Relaxed structures: amorphous Hf43Zr24La6Te27 oxide

A learned potential made each cell by melting and quenching, and DFT then relaxed it at 0 K.

A cell of the glass, with its volume free (Hf14La2O65Te9Zr8), relaxed in r2SCAN+rVV10:
98
Lattice="11.0855 0 0 0 11.0855 0 0 0 11.0855" pbc="T T T"
O 6.297 8.23 0.016
O 2.651 5.606 0.066
O 1.144 7.634 0.088
O 5.785 1.167 0.232
Hf 5.347 10.043 0.169
Zr 7.825 4.373 0.458
O 5.893 5.485 0.464
La 9.021 9.44 0.783
Hf 1.914 9.473 0.812
O 0.035 5.136 1.02
O 3.652 10.735 1.137
O 8.86 2.728 1.259
O 3.192 3.18 1.314
Hf 1.459 6.315 1.65
O 10.256 7.505 1.57
Te 10.541 1.837 1.685
O 6.453 3.264 1.721
Hf 6.555 7.02 1.695
O 6.692 10.452 1.729
Hf 7.199 1.394 1.772
O 9.249 0.423 1.935
Zr 4.68 4.402 1.984
O 8.073 5.571 2.214
O 5.119 8.538 2.195
O 2.263 8.18 2.349
O 1.486 11.043 2.311
Te 3.168 0.767 2.649
O 3.017 5.648 2.699
O 7.833 8.225 2.753
O 5.445 6.061 3.065
Hf 9.358 6.803 3.194
O 10.766 2.358 3.408
Hf 3.88 7.393 3.469
O 6.885 0.91 3.712
O 4.596 3.448 3.693
Zr 6.266 9.716 3.677
O 4.114 10.623 3.81
O 10.754 5.409 3.899
O 10.257 8.167 4.396
O 5.39 8.2 4.686
O 2.395 1.264 4.812
Te 1.82 3.077 5.011
O 2.644 7.163 4.989
O 7.954 9.547 5.019
O 8.438 5.974 5.065
Te 9.733 4.571 5.269
Te 9.82 9.753 5.292
Hf 5.23 3.737 5.509
Zr 7.004 1.107 5.734
O 5.027 1.76 5.739
Zr 3.887 0.064 5.926
O 7.204 3.246 5.939
O 5.817 10.508 5.917
O 8.987 0.789 6.088
O 3.174 3.788 6.146
O 0.523 2.785 6.331
O 5.109 5.599 6.307
La 6.781 7.266 6.25
Te 1.793 7.971 6.456
O 3.028 9.401 6.457
O 10.626 5.373 6.725
O 9.752 8.991 7.02
O 0.638 11.001 7.438
Hf 10.258 1.321 7.518
O 3.238 1.126 7.596
O 2.683 6.699 7.55
O 9.391 3.147 7.794
O 5.333 3.464 7.804
Hf 3.898 4.918 7.945
O 6.824 1.439 8.098
Hf 7.442 3.648 8.052
O 7.287 5.633 8.159
O 6.621 8.366 8.377
Zr 0.006 4.339 8.461
Te 7.103 10.428 8.531
O 2.098 4.294 8.599
O 1.42 8.646 8.566
O 9.46 0.088 8.855
Te 1.991 0.617 8.902
Hf 10.704 9.521 8.865
O 0.656 2.046 8.963
O 0.455 6.142 9.22
O 4.487 6.432 9.207
O 5.259 10.781 9.201
Hf 5.25 1.99 9.527
Zr 2.503 7.232 9.639
Zr 6.431 6.793 9.654
O 9.612 8.246 9.888
O 6.92 3.293 9.977
O 4.213 3.844 9.954
O 9.596 4.552 9.983
O 3.177 1.664 10.113
O 7.429 10.399 10.373
O 3.423 8.852 10.626
Te 2.448 3.621 10.682
Hf 10.226 6.406 10.72
O 8.104 6.387 10.929
O 0.266 10.137 10.862

A cell of the glass, with its volume free (Hf15La2O67Te9Zr8), relaxed in r2SCAN+rVV10:
101
Lattice="11.1973 0 0 0 11.1973 0 0 0 11.1973" pbc="T T T"
O 2.563 6.485 0.027
O 7.972 9.522 0.009
O 11.128 9.674 0.142
O 4.793 1.236 0.221
Hf 9.216 5.97 0.161
Zr 0.897 7.678 0.268
Hf 6.195 8.358 0.274
Te 3.266 10.591 0.521
O 0.084 5.435 0.581
O 7.476 6.806 0.628
O 6.055 3.38 0.682
O 2.692 2.656 1.008
Hf 0.895 3.429 1.106
O 10.386 2.187 1.248
O 10.146 7.586 1.169
O 2.381 8.996 1.162
O 5.032 7.333 1.635
Hf 9.723 9.557 1.658
O 8.831 0.306 1.893
Zr 3.252 6.222 1.861
Zr 4.433 2.649 1.996
O 6.098 9.642 1.965
O 9.158 5.211 2.068
O 4.419 4.647 2.318
O 1.32 7.209 2.35
O 1.638 4.766 2.546
La 6.805 5.416 2.574
Hf 10.91 5.922 2.804
O 5.425 1.065 2.927
O 0.105 9.908 2.858
Te 10.246 1.42 3.021
O 0.735 2.464 3.009
Zr 7.123 11.047 3.039
O 8.497 9.305 3.274
O 9.095 2.797 3.494
Hf 5.169 8.57 3.473
Hf 1.686 8.863 3.485
O 3.41 10 3.496
O 3.543 7.307 3.633
O 6.719 7.399 3.78
O 3.431 2.383 3.951
O 10.466 7.415 4.012
O 6.422 3.476 4.067
Hf 1.768 3.603 4.43
Hf 4.119 0.451 4.49
O 11.029 4.704 4.477
O 5.872 10.262 4.499
O 8.37 5.665 4.613
O 8.079 0.569 4.745
Zr 8.554 7.752 4.69
Zr 9.147 3.967 5.175
O 1.781 8.026 5.285
O 2.391 5.241 5.387
O 2.287 0.134 5.568
O 5.179 5.457 5.578
Hf 3.563 6.858 5.625
O 4.919 8.352 5.705
Te 5.715 3.662 5.762
O 1.141 2.773 6.064
Te 9.158 0.253 6.232
O 9.825 2.013 6.184
O 7.669 8.969 6.178
O 4.957 0.528 6.279
La 0.431 6.406 6.472
O 9.637 7.483 6.526
O 7.452 3.805 6.576
Hf 5.864 9.905 6.675
O 10.027 4.556 6.979
Te 2.433 0.333 7.419
O 7.786 0.344 7.53
O 2.838 7.122 7.552
O 7.215 6.335 7.734
Hf 0.146 2.859 7.764
O 1.654 9.729 7.818
O 4.164 9.731 7.836
O 0.535 0.712 7.963
Zr 8.392 7.975 7.964
O 0.99 4.854 8.333
Zr 8.5 4.65 8.474
O 2.206 2.653 8.582
O 9.426 2.769 8.616
Te 5.419 5.869 8.552
O 6.856 9.337 8.606
O 9.593 9.495 8.71
Te 2.96 8.557 8.803
O 6.525 4.454 9.204
O 4.03 4.547 9.32
O 9.265 6.434 9.302
Hf 0.181 10.228 9.444
O 0.888 8.162 9.475
Hf 8.092 10.686 9.559
Te 2.195 4.184 9.65
O 5.482 7.112 9.933
O 9.886 0.393 10.017
O 2.213 10.728 10.139
Te 5.791 2.389 10.302
O 0.223 2.949 10.322
O 7.471 1.389 10.38
Hf 9.513 2.304 10.566
O 8.686 4.173 10.583
O 4.63 9.64 10.862

A cell of the glass, with its volume free (Hf14La2O65Te9Zr8), relaxed in r2SCAN+rVV10:
98
Lattice="11.0116 0 0 0 11.0116 0 0 0 11.0116" pbc="T T T"
O 2.342 7.535 0.245
O 4.019 0.821 0.383
Zr 1.848 1.273 0.362
O 10.174 0.899 0.569
O 6.999 1.699 0.566
Hf 2.431 4.359 0.714
Hf 3.962 9.824 0.734
O 0.553 3.087 0.764
O 4.99 7.768 0.811
O 2.021 10.29 0.803
Te 8.992 10.429 0.822
Hf 7.399 3.849 0.902
Te 6.868 7.678 0.987
O 7.053 5.823 1.164
O 10.182 9.278 1.64
Zr 5.289 1.592 1.744
O 3.101 2.7 1.834
O 3.981 5.327 1.808
O 5.469 10.532 2.021
O 5.852 3.542 2.135
O 1.506 5.482 2.223
Hf 2.948 7.046 2.222
Hf 10.256 2.165 2.341
O 8.674 0.566 2.527
O 1.026 1.168 2.465
O 8.667 3.575 2.544
O 3.486 9.036 2.678
La 1.055 9.854 3.07
Hf 5.014 4.827 3.535
O 1.465 7.536 3.558
Zr 2.317 2.325 3.749
O 0.421 3.502 3.699
O 5.855 1.216 3.828
O 3.19 0.509 3.95
O 3.947 6.561 3.982
Hf 4.851 10.314 4.017
Hf 8.134 4.754 4.128
Hf 0.633 5.728 4.13
O 9.691 6.001 4.114
O 6.667 6.239 4.184
O 10.025 1.474 4.293
O 3.859 3.468 4.276
Zr 8.417 10.967 4.423
O 6.934 9.526 4.455
O 6.448 3.72 4.636
O 9.995 9.789 4.573
O 4.744 8.649 5.118
O 2.441 5.42 5.537
Te 5.911 2.053 5.625
Te 3.319 7.408 5.613
O 1.405 9.923 5.563
Hf 10.479 2.75 5.695
Hf 6.636 7.767 5.67
O 7.653 1.331 5.775
O 1.703 2.671 5.834
O 8.892 4.005 5.753
O 0.213 7.179 5.865
O 0.18 4.698 6.023
O 5.13 0.118 6.08
O 8.61 7.998 6.1
Hf 10.543 8.998 6.318
Zr 9.705 6.073 6.701
O 4.703 6.735 6.66
O 7.53 5.968 6.944
Te 2.014 4.207 6.955
Te 2.084 10.797 7.102
O 10.746 1.519 7.174
O 3.788 3.62 7.284
O 9.224 10.254 7.356
O 6.374 8.733 7.544
O 3.397 9.518 7.526
O 7.051 3.217 7.903
O 0.678 9.862 7.965
Zr 5.27 10.489 8.112
O 9.881 7.609 8.189
O 9.849 4.851 8.388
Zr 8.253 8.892 8.483
Te 7.279 4.975 8.567
O 5.451 5.335 8.583
O 1.896 7.078 8.582
O 5.132 1.458 8.732
Hf 10.34 0.426 8.814
O 7.121 10.78 9.017
Zr 4.366 3.544 9.224
La 4.236 7.226 9.183
O 9.074 1.932 9.338
Hf 7.078 1.739 9.46
O 1.1 0.884 9.57
Te 10.582 3.729 9.816
O 4.565 9.542 9.835
O 9.529 9.848 9.939
Te 0.804 7.284 10.048
O 3.527 5.176 10.191
O 7.245 7.793 10.165
O 2.767 2.856 10.255
O 6.187 3.561 10.279
O 0.706 5.366 10.48
O 9.129 4.143 10.9

A cell of the glass, with its volume free (Hf14La2O65Te9Zr8), relaxed in r2SCAN+rVV10:
98
Lattice="11.1514 0 0 0 11.1514 0 0 0 11.1514" pbc="T T T"
O 0.74 7.079 0.077
O 6.188 7.353 0.08
O 0.054 0.879 0.443
Zr 7.522 4.382 0.411
Hf 11.083 2.914 0.516
La 4.442 3.121 0.504
O 3.762 7.788 0.452
O 6.756 2.466 0.584
O 8.904 5.946 0.559
Te 5.354 8.963 0.837
O 1.125 9.676 0.925
O 0.466 4.812 0.988
O 7.351 9.328 1.035
O 9.258 3.084 1.506
O 9.455 8.261 1.686
O 5.947 4.924 1.766
Zr 10.737 6.542 1.762
Te 0.794 0.016 1.999
O 2.65 0.354 2.041
Zr 7.66 1.347 1.971
O 5.965 0.414 2.311
O 8.983 10.921 2.438
O 0.53 2.573 2.522
O 5.286 8.211 2.529
O 3.812 2.67 2.67
O 1.159 7.363 2.871
Te 8.235 9.215 2.889
O 2.418 4.962 3.04
Hf 5.583 6.278 3.122
Hf 4.277 0.762 3.344
O 10.07 5.487 3.326
O 7.445 6.85 3.362
O 7.63 2.57 3.488
Hf 9.824 3.404 3.652
Hf 2.115 3.119 3.765
O 4.051 10.118 4.168
Te 1.876 6.335 4.285
O 9.478 8.41 4.284
O 3.801 6.634 4.497
O 9.671 1.642 4.709
O 5.774 5.02 4.723
O 2.745 1.31 4.758
O 0.749 10.322 4.769
O 0.34 3.609 4.867
Hf 8.703 6.39 4.887
O 5.348 1.695 4.965
O 8.522 4.379 5.009
Zr 6.714 3.3 5.193
Hf 2.651 10.064 5.454
O 2.984 3.759 5.594
O 1.596 8.17 5.585
Hf 10.765 8.95 5.76
Te 11.011 1.141 5.938
O 10.302 6.841 6.11
Zr 4.356 5.369 6.31
O 7.37 6.91 6.289
Hf 3.837 2.053 6.449
O 10.016 10.764 6.534
Te 6.974 0.425 6.848
O 5.215 3.616 6.808
O 3.572 8.871 6.922
O 2.994 0.189 7.035
O 7.676 2.655 6.965
O 2.549 5.924 6.977
La 0.647 4.178 7.183
O 6.137 9.819 7.167
O 10.627 2.174 7.445
O 8.829 8.786 7.404
O 5.36 0.975 7.671
O 9.432 4.922 7.693
Hf 2.039 7.76 7.699
O 0.201 8.601 7.709
Zr 6.722 7.943 7.903
O 5.2 6.334 7.975
Hf 9.885 6.961 8.146
O 2.66 2.686 8.17
Te 7.759 4.217 8.237
Hf 4.252 10.208 8.345
O 8.01 0.386 8.4
O 0.491 6.131 8.625
Te 9.276 10.038 8.822
O 7.974 6.735 9.082
O 5.078 8.555 9.245
O 2.402 9.465 9.153
Te 2.05 1.394 9.468
O 2.708 6.936 9.468
O 7.647 9.323 9.582
O 3.744 0.598 9.772
O 8.444 3.554 9.836
O 0.38 3.668 9.801
O 9.94 8.253 9.855
Hf 4.696 6.428 10.004
O 6.019 4.823 10.279
Zr 1.434 5.346 10.358
O 3.404 4.995 10.788
Hf 2.069 8.491 10.848
Zr 8.308 7.811 10.992
O 2.195 2.42 11.054

A cell of the glass, with its volume free (Hf15La2O67Te9Zr8), relaxed in r2SCAN+rVV10:
101
Lattice="11.168 0 0 0 11.168 0 0 0 11.168" pbc="T T T"
O 9.17 4.315 0.039
O 1.469 3.91 0.238
O 6.301 3.154 0.256
Zr 1.449 10.55 0.343
O 1.469 8.312 0.387
O 0.227 1.057 0.598
O 5.25 0.472 0.99
Hf 4.286 2.183 0.981
O 8.582 1.818 1.087
O 6.608 6.306 1.107
Te 7.924 3.525 1.192
O 2.871 6.088 1.325
Hf 5.13 9.79 1.61
O 3.047 9.851 1.628
O 9.206 10.487 1.724
Te 0.249 5.16 2.171
Zr 2.409 7.833 2.185
O 4.463 3.726 2.324
Te 8.59 8.374 2.25
O 6.915 9.224 2.299
O 0.842 10.446 2.377
O 2.98 1.577 2.517
O 4.441 7.876 2.755
O 0.719 6.805 3.02
La 5.908 5.76 3.208
O 1.36 4.041 3.268
Hf 10.294 11.013 3.34
O 10.195 1.861 3.519
O 10.102 4.726 3.482
O 8.03 6.991 3.478
O 4.577 10.473 3.534
Zr 2.492 11.007 3.465
Hf 3.221 3.246 3.838
O 9.607 9.008 3.76
O 2.416 8.796 4.128
Te 7.9 1.949 4.536
O 7.019 3.958 4.548
O 4.568 2.023 4.703
Hf 4.558 8.733 4.725
Hf 11.101 3.164 4.754
O 1.788 2.203 4.939
O 0.54 10.807 4.904
O 8.906 0.165 4.978
O 3.662 4.914 4.979
La 9.785 6.721 5.13
O 5.496 7.03 5.231
O 2.993 10.959 5.523
O 6.148 9.503 5.63
O 9.021 2.974 5.706
Te 4.875 0.675 5.926
O 11.155 4.788 5.974
O 10.997 8.386 6.022
Hf 1.705 8.949 6.043
O 6.797 1.784 6.102
O 7.74 6.175 6.324
Zr 9.937 10.23 6.435
Hf 7.364 4.24 6.547
O 1.957 6.721 6.532
O 11.088 1.985 6.56
O 3.646 8.632 6.585
Hf 1.626 0.986 6.67
Te 3.721 5.75 6.696
Hf 6.807 7.971 6.677
O 8.569 8.865 6.797
O 3.68 1.481 7.239
O 0.893 10.367 7.329
O 5.578 4.22 7.41
O 2.709 4.448 7.633
O 9.095 0.45 7.743
Hf 0.804 5.297 7.708
O 8.989 4.437 7.86
Zr 9.754 2.56 8.008
O 10.57 6.591 8.33
O 5.827 7.912 8.431
Te 7.157 0.594 8.488
O 7.625 2.473 8.545
O 4.765 10.386 8.491
O 1.726 1.486 8.695
O 0.172 3.768 8.872
Te 4.09 8.743 9.079
Hf 3.599 0.784 9.259
O 5.457 1.578 9.362
Zr 5.682 3.745 9.41
O 1.741 6.298 9.549
O 7.145 5.104 9.637
Zr 9.147 5.704 9.606
O 10.116 1.78 9.807
O 4.678 5.675 9.902
O 8.184 7.399 9.89
Te 0.43 7.82 9.937
O 2.745 10.145 9.876
O 7.782 11.142 10.127
Hf 0.865 2.372 10.34
O 3.872 3.322 10.428
Zr 6.349 6.876 10.442
O 10.84 9.973 10.612
Hf 2.904 5.179 10.768
O 5.037 8.68 10.866
O 10.561 6.683 10.979
Hf 9.514 0.302 11.141
O 2.683 1.207 11.077

A cell of the glass, with its volume free (Hf14La2O65Te9Zr8), relaxed in r2SCAN+rVV10:
98
Lattice="11.2194 0 0 0 11.2194 0 0 0 11.2194" pbc="T T T"
O 4.123 9.521 0.088
Zr 7.275 7.737 0.397
Hf 2.253 10.302 0.386
O 9.663 1.231 0.513
O 1.429 8.134 0.513
Zr 8.328 10.904 0.498
O 5.693 3.256 0.7
O 3.488 0.832 0.927
O 6.642 9.799 1.044
O 0.923 2.848 1.069
O 3.193 4.805 1.222
O 7.619 5.692 1.299
O 5.451 7.386 1.348
Zr 0.229 1.069 1.564
O 0.592 10.244 1.6
O 7.315 1.127 1.654
Te 8.505 2.594 1.805
Hf 1.147 4.648 1.774
O 8.271 8.053 2.05
Hf 4.901 9.4 2.002
O 10.41 5.001 2.188
O 2.866 9.547 2.356
O 9.246 10.502 2.413
Hf 0.984 8.352 2.564
O 10.021 1.948 2.897
Hf 9.061 6.298 2.864
Te 5.351 6.267 2.978
O 10.532 7.622 2.972
O 1.773 6.466 3.063
O 1.539 0.94 3.264
O 4.862 10.812 3.49
O 7.867 3.046 3.591
O 1.742 3.796 3.594
O 4.782 7.995 3.585
Te 7.92 9.873 3.556
O 6.991 6.545 3.844
Hf 2.957 10.748 4.144
O 1.132 9.513 4.377
O 7.987 0.279 4.7
Zr 9.131 2.037 4.809
Hf 1.378 2.183 4.825
Hf 2.16 5.396 4.76
O 8.963 8.85 4.771
O 9.11 5.921 4.914
O 4.014 6.088 4.986
O 10.891 0.641 5.288
O 10.845 3.216 5.281
O 3.032 1.096 5.385
O 3.715 9.537 5.624
O 6.453 8.888 5.663
Hf 4.755 7.863 5.779
Te 11.122 10.026 5.755
O 0.678 5.882 5.909
Hf 8.033 7.439 5.941
La 5.689 0.012 6.017
O 2.382 3.633 6.044
O 8.478 3.33 6.263
Hf 10.226 4.92 6.317
Te 6.333 4.048 6.42
O 6.389 6.386 6.466
O 6.065 2.216 6.936
O 1.259 10.485 6.941
O 9.504 6.67 7.329
O 4.593 4.507 7.367
O 7.583 11.09 7.435
Te 3.297 3.049 7.635
O 4.509 7.544 7.779
O 7.632 8.203 7.927
O 1.444 1.821 8.099
O 10.554 3.94 8.114
O 7.066 4.552 8.113
La 8.162 2.04 8.433
O 5.055 10.297 8.362
Hf 6.195 6.538 8.538
O 2.266 4.226 8.748
O 10.51 9.44 8.694
O 10.388 1.295 8.873
Hf 6.957 9.984 8.909
Zr 0.603 10.943 8.854
Hf 9.381 7.786 9.052
Te 0.339 2.866 9.274
Zr 4.009 8.789 9.367
O 2.154 9.725 9.584
O 7.803 6.436 9.947
O 5.927 8.213 9.88
O 3.128 6.943 10.042
O 7.382 0.367 10.053
O 3.819 2.78 10.12
O 5.355 5.403 10.059
Te 1.051 7.108 10.172
O 8.248 3.253 10.326
O 8.393 9.138 10.401
Zr 3.419 4.903 10.556
O 10.365 7.044 10.617
O 1.012 0.491 10.767
Zr 7.06 4.588 10.94
O 1.207 5.391 10.95
Te 4.903 1.666 11.188
